Relaxed crystal structures

Th5SbTe4 (P4/mmm), relaxed in r2SCAN+rVV10:
{"group": "P4/mmm", "cell": {"a": 3.845, "c": 19.237}, "sites": [["Th", "1a", 0, 0, 0], ["Th", "2g", 0, 0, 0.2006], ["Th", "2g", 0, 0, 0.4029], ["Sb", "1d", 0.5, 0.5, 0.5], ["Te", "2h", 0.5, 0.5, 0.0999], ["Te", "2h", 0.5, 0.5, 0.2989]]}

SbTeSe4 (P2), relaxed in r2SCAN+rVV10:
{"group": "P2", "cell": {"a": 9.713, "b": 4.092, "c": 8.733, "beta": 99.87}, "sites": [["Sb", "2e", 0.2235, 0, 0.0312], ["Te", "2e", 0.2642, 0.5913, 0.4502], ["Se", "2e", 0.1113, 0.9904, 0.585], ["Se", "2e", 0.3993, 0.9902, 0.2973], ["Se", "2e", 0.0578, 0.4804, 0.1412], ["Se", "2e", 0.3911, 0.4701, 0.9157]]}

Rh3SbTe (Pmc21), relaxed in r2SCAN+rVV10:
{"group": "Pmc2_1", "cell": {"a": 4.111, "b": 7.532, "c": 6.19}, "sites": [["Rh", "2a", 0, 0.0668, 0], ["Rh", "2a", 0, 0.3026, 0.4001], ["Rh", "2b", 0.5, 0.1798, 0.6882], ["Sb", "2b", 0.5, 0.1528, 0.2531], ["Te", "2a", 0, 0.3692, 0.7993]]}

Rh3SbTe (Cmcm), relaxed in r2SCAN+rVV10:
{"group": "Cmcm", "cell": {"a": 3.745, "b": 12.383, "c": 7.62}, "sites": [["Rh", "4c", 0, 0.4659, 0.25], ["Rh", "8f", 0, 0.3426, 0.9381], ["Sb", "4a", 0, 0, 0], ["Te", "4c", 0, 0.2536, 0.25]]}

Ni5Sb (I4/mmm), no spin, relaxed in r2SCAN+rVV10:
{"group": "I4/mmm", "cell": {"a": 3.568, "c": 11.895}, "sites": [["Ni", "2a", 0, 0, 0], ["Ni", "8g", 0, 0.5, 0.1552], ["Sb", "2b", 0, 0, 0.5]]}

Ni5SbSe2 (I4/mmm), no spin, relaxed in r2SCAN+rVV10:
{"group": "I4/mmm", "cell": {"a": 3.705, "c": 17.75}, "sites": [["Ni", "2a", 0, 0, 0], ["Ni", "8g", 0, 0.5, 0.1013], ["Sb", "2b", 0, 0, 0.5], ["Se", "4e", 0, 0, 0.1799]]}

Ni5SbTe2 (I4/mmm), relaxed in PBEsol:
{"group": "I4/mmm", "cell": {"a": 3.74, "c": 18.756}, "sites": [["Ni", "2a", 0, 0, 0], ["Ni", "8g", 0, 0.5, 0.0943], ["Sb", "2b", 0, 0, 0.5], ["Te", "4e", 0, 0, 0.1815]]}
